Trigonal Sr2HgO3 from first principles

This crystal was derived from Ba2HgO3 (R-3m; itself a constructed crystal) by replacing Ba by Sr.

How was it computed?
HSE06: hybrid DFT (VASP), gave the structure
r2SCAN: meta-GGA DFT (VASP), relaxed for itself
MACE-MPA-0: machine-learned potential, relaxed for itself
SCAN+rVV10: meta-GGA DFT (VASP), relaxed for itself

Computing times, on virtual CPUs of a shared Intel Xeon server
Method | k-points | One run
HSE06 (VASP) | 4×4×4 | 4.5 min on 12 CPUs
r2SCAN (VASP) | 7×7×7 | 2.9 min on 1 CPU
mBJ (VASP) | 7×7×7 | 3.7 min on 1 CPU
SCAN+rVV10 (VASP) | 7×7×7 | 2.3 min on 2 CPUs
r2SCAN0 (VASP) | 4×4×4 | 5.2 min on 6 CPUs
MACE-MPA-0 | n/a | under 1 s on 1 CPU
One run is the wall time to compute the 6-atom cell from scratch, at fixed geometry with those k-points, plus any analysis of its bands, orbitals and charges, which differs between methods. Semilocal runs correct the energies, forces and stresses of HSE06 (VASP) for a coarse k-mesh, and a single run's time leaves them out.

Spin-orbit coupling is left out of the properties listed below, though the crystal holds Hg. SCAN+rVV10 is the meta-GGA SCAN with nonlocal correlation for dispersion forces. SCAN+rVV10 typically makes a semiconductor's gap 0.8 eV too narrow. The HSE06 k-mesh is coarse, which can put its gap about 0.05 eV off.

What does the calculation predict?
Property | HSE06 | r2SCAN | MACE-MPA-0 | SCAN+rVV10
Band gap (eV) | 3.73 | 2.71 | n/a | 2.77
Formation energy (eV/atom) | −2.066 | −2.229 | −2.170 | −2.283
Volume per atom (Å³) | 19.16 | 19.11 | 19.68 | 18.80
Bulk modulus (GPa) | n/a | n/a | 66 | n/a
Harmonic-mean electron mass (m_e) | n/a | 0.710 | n/a | n/a
Harmonic-mean hole mass (m_e) | n/a | 1.33 | n/a | 1.29

In HSE06 the gap is indirect; the valence edge is mainly O p. r2SCAN0 typically makes a semiconductor's gap 0.7 eV too wide. The hybrid r2SCAN0 in the program VASP disagrees on the band gap, giving 4.67 eV.

What is known of its stability?
At 0 K, PBEsol in the program Quantum ESPRESSO finds no imaginary vibration at the zone centre.

Where are the atoms?
The crystal is trigonal (R-3m). Its primitive cell in POSCAR format:
Sr2HgO3
1.0
3.7616 0 0
-1.8808 -3.2577 0
0 2.1718 -9.3833
O Sr Hg
3 2 1
Direct
0.5 0 0.5
0.9299 0.8598 0.7897
0.0701 0.1402 0.2103
0.7811 0.5621 0.3432
0.2189 0.4379 0.6568
0 0 0

Sr has 6 O at 2.50 to 2.62 Å.